Relaxed surfaces of Cs3HSe2 (P21/c)

Miller indices refer to the conventional cell with roughly a = 5.8 Å, b = 10.8 Å, c = 14.6 Å, beta = 96.0°. A slab's termination, or an adsorbate's site, needn't be the most stable one. Unless it was free, the lattice is the bulk crystal's, which may come from another functional.

A (011) slab (24 Cs, 8 H and 16 Se atoms), relaxed in r2SCAN+rVV10 with the first 24 atoms held:
48
Lattice="5.8031 0 0 1.8269 17.8284 0 0 0 33.2618" pbc="T T F"
Cs 5.217 17.108 12.395
Cs 4.204 4.994 12.477
Se 1.327 6.665 13.51
Cs 4.304 9.027 13.527
H 2.44 3.315 14.468
Se 2.24 16.423 14.656
Se 3.45 2.278 14.763
Se 1.44 11.16 14.787
Cs 4.371 13.351 14.824
H 2.449 10.57 15.69
Cs 3.457 5.594 16.395
Cs 5.118 16.915 16.558
Cs 6.489 8.171 16.703
Cs 0.519 1.664 16.867
H 3.354 14.516 17.572
Cs 1.432 11.735 18.437
Se 0.526 4.979 18.498
Se 4.363 13.926 18.474
Se 3.563 8.663 18.606
H 1.536 3.943 18.794
Cs 7.302 16.059 19.735
Se 2.649 0.592 19.751
Cs 5.575 2.263 20.785
Cs 6.389 7.978 20.866
Cs 0.231 1.496 8.46
Cs 4.643 13.819 8.676
H 3.937 8.338 8.754
Se 1.698 15.877 9.241
Cs 1.542 5.544 9.898
Se 4.457 7.63 9.929
Se 3.198 2.313 10.292
H 2.684 16.249 10.267
Cs 1.504 9.795 11.109
Se 4.529 12.048 11.476
Cs 1.657 13.76 12.246
Cs 0.517 1.774 12.575
Cs 3.459 5.483 20.687
Cs 4.146 11.326 21.016
Se 7.077 13.038 21.785
Cs 4.299 15.291 22.153
Se 0.778 4.944 22.97
H 3.119 8.837 22.995
Se 7.149 17.456 23.333
Cs 2.434 1.714 23.364
Se 4.105 9.209 24.021
H 1.866 16.748 24.508
Cs 1.16 11.267 24.586
Cs 3.745 5.762 24.802

A (011) slab (24 Cs, 8 H and 16 Se atoms), relaxed in r2SCAN+rVV10 with the first 24 atoms held:
48
Lattice="5.8031 0 0 1.8269 17.8284 0 0 0 33.3645" pbc="T T F"
Cs 6.489 8.171 12.498
Cs 0.519 1.664 12.662
H 3.354 14.516 13.367
Cs 1.432 11.735 14.232
Se 0.526 4.979 14.293
Se 4.363 13.926 14.269
Se 3.563 8.663 14.4
H 1.536 3.943 14.588
Se 2.649 0.592 15.546
Cs 7.302 16.059 15.53
Cs 5.575 2.263 16.579
Cs 3.39 5.551 16.703
Cs 6.389 7.978 16.661
Cs 4.204 11.266 16.785
Se 1.327 12.937 17.819
Cs 4.304 15.299 17.835
H 2.44 9.586 18.776
Se 6.216 4.866 18.964
Cs 2.544 1.794 19.132
Se 3.45 8.55 19.072
Se 7.243 17.431 19.095
H 2.449 16.842 19.998
Cs 3.457 11.865 20.703
Cs 3.291 5.358 20.866
Cs 4.492 4.846 8.251
Cs 5.115 17.13 8.711
Cs 4.249 8.846 9.259
Se 1.505 6.522 9.397
H 2.347 3.222 10.175
Se 3.46 2.308 10.507
Se 1.651 11.176 10.533
Se 2.198 16.209 10.615
Cs 4.501 13.401 10.693
H 2.487 10.432 11.497
Cs 3.446 5.521 12.24
Cs 5.092 16.93 12.487
Cs 6.514 14.428 20.878
Cs 6.333 8.008 21.125
H 1.489 3.097 21.868
Cs 5.278 0.128 22.672
Se 3.605 15.149 22.749
Se 2.325 2.353 22.832
Se 6.32 11.221 22.857
H 1.629 10.307 23.189
Se 2.471 7.007 23.968
Cs 5.53 4.683 24.106
Cs 6.491 14.228 24.653
Cs 5.287 8.682 25.114

A (001) slab (12 Cs, 4 H and 8 Se atoms), relaxed in r2SCAN+rVV10 with the first 10 atoms held:
24
Lattice="5.8031 0 0 0 10.574 0 0 0 30.7856" pbc="T T F"
Cs 2.477 5.99 12.794
H 0.622 8.646 12.834
Cs 5.408 0.975 13.526
Se 5.303 4.576 14.686
Cs 2.377 2.753 15.418
Cs 4.662 8.04 15.367
Se 1.736 9.863 16.1
Cs 1.63 6.262 17.259
Cs 4.562 0.703 17.992
H 0.613 3.359 17.951
Cs 5.583 6.469 7.619
Se 2.675 5.866 9.228
Cs 2.574 9.334 10.124
H 2.522 3.166 10.57
Cs 5.424 4.328 10.991
Se 2.489 2.097 11.596
Se 5.445 8.226 11.804
Se 1.594 2.939 18.981
Se 4.55 7.384 19.19
Cs 1.614 9.615 19.795
H 4.517 8.453 20.216
Cs 4.465 4.047 20.661
Se 4.364 0.579 21.558
Cs 1.456 1.182 23.167

A (104) slab (48 Cs, 16 H and 32 Se atoms), relaxed in r2SCAN+rVV10 with the first 32 atoms held:
96
Lattice="10.574 0 0 0 28.8619 0 0 0 27.6986" pbc="T T F"
H 3.359 0.94 11.738
Se 7.592 3.123 11.697
H 1.928 15.371 11.738
Se 8.269 17.554 11.697
Se 2.982 0.567 13.116
H 7.215 2.749 13.075
Se 2.305 14.997 13.116
H 8.646 17.18 13.075
Cs 4.312 3.976 13.17
Cs 0.975 18.407 13.17
Cs 2.534 7.547 13.304
Cs 2.753 21.978 13.304
Se 5.999 8.442 13.576
Se 9.863 22.873 13.576
Cs 4.584 11.966 13.736
Cs 0.703 26.397 13.736
Cs 9.871 1.12 13.962
Cs 5.99 15.551 13.962
Se 0.711 4.644 14.123
Se 4.576 19.075 14.123
Cs 7.821 5.539 14.395
Cs 8.04 19.97 14.395
Cs 9.599 9.11 14.529
Cs 6.262 23.541 14.529
H 1.928 10.336 14.624
Se 8.269 12.519 14.583
H 3.359 24.767 14.624
Se 7.592 26.95 14.583
Se 2.305 9.963 16.002
H 8.646 12.146 15.961
Se 2.982 24.394 16.002
H 7.215 26.577 15.961
Cs 7.153 13.674 7.694
Cs 8.708 28.105 7.694
Cs 10.397 10.412 8.152
Cs 5.464 24.843 8.152
Se 10.449 13.939 8.334
Se 5.412 28.37 8.334
Se 7.536 8.084 8.624
Se 8.325 22.515 8.624
H 3.152 5.675 8.715
H 2.135 20.106 8.715
Cs 5.411 2.927 8.765
Cs 10.45 17.358 8.765
H 7.318 7.757 10.043
H 8.543 22.188 10.043
Se 2.8 5.243 10.075
Se 2.487 19.674 10.075
Cs 2.542 12.724 10.248
Cs 2.745 27.155 10.248
Cs 4.365 8.645 10.285
Cs 0.922 23.076 10.285
Se 5.943 13.488 10.832
Se 9.918 27.918 10.832
Cs 0.595 2.447 10.886
Cs 4.692 16.878 10.886
Cs 10.001 6.473 10.967
Cs 5.86 20.904 10.967
Se 0.863 9.811 11.396
Cs 7.851 10.571 11.417
Se 4.425 24.242 11.396
Cs 8.01 25.002 11.417
Cs 9.442 14.136 11.687
Cs 6.419 28.567 11.687
Cs 1.132 13.381 16.012
Cs 4.155 27.812 16.012
Cs 2.564 2.515 16.282
Se 6.15 3.275 16.302
Cs 2.723 16.946 16.282
Se 9.712 17.706 16.302
Cs 4.714 6.613 16.731
Cs 0.573 21.044 16.731
Cs 5.882 10.639 16.813
Cs 9.979 25.07 16.813
Se 4.631 14.029 16.867
Se 0.656 28.46 16.867
Cs 9.652 4.44 17.413
Cs 6.209 18.871 17.413
Cs 7.829 0.362 17.451
Cs 8.032 14.793 17.451
Se 8.087 7.842 17.624
Se 7.774 22.273 17.624
H 2.031 5.329 17.655
H 3.256 19.76 17.655
Cs 0.124 10.159 18.933
Cs 5.163 24.589 18.933
H 8.439 7.41 18.983
H 7.422 21.841 18.983
Se 2.249 5.002 19.075
Se 3.038 19.433 19.075
Se 0.125 13.577 19.365
Se 5.162 28.008 19.365
Cs 5.11 2.674 19.547
Cs 0.177 17.105 19.547
Cs 3.421 13.843 20.004
Cs 1.866 28.274 20.004

A (010) slab (12 Cs, 4 H and 8 Se atoms), relaxed in r2SCAN+rVV10 with the first 12 atoms held:
24
Lattice="5.8031 0 0 1.8269 14.3542 0 0 0 26.7359" pbc="T T F"
Se 2.24 4.295 11.436
Cs 2.413 8.167 11.427
Cs 3.259 12.632 11.7
H 3.354 1.03 12.652
Se 4.363 0.02 13.029
Cs 5.118 3.563 13.259
Cs 6.031 10.74 13.477
Se 5.277 7.197 13.707
H 4.267 8.207 14.084
Cs 2.346 5.455 15.036
Cs 1.499 0.99 15.309
Se 3.154 11.473 15.3
H 3.431 14.067 7.421
Cs 2.233 10.731 8.106
Se 2.447 14.263 8.492
Cs 3.546 1.623 9.572
Se 5.214 9.772 10.017
Cs 5.236 5.984 10.102
Cs 6.15 13.161 16.634
Se 4.301 2.595 16.719
Cs 4.46 8.8 17.164
Se 1.534 7.086 18.244
Cs 1.32 3.554 18.63
H 2.518 6.89 19.315
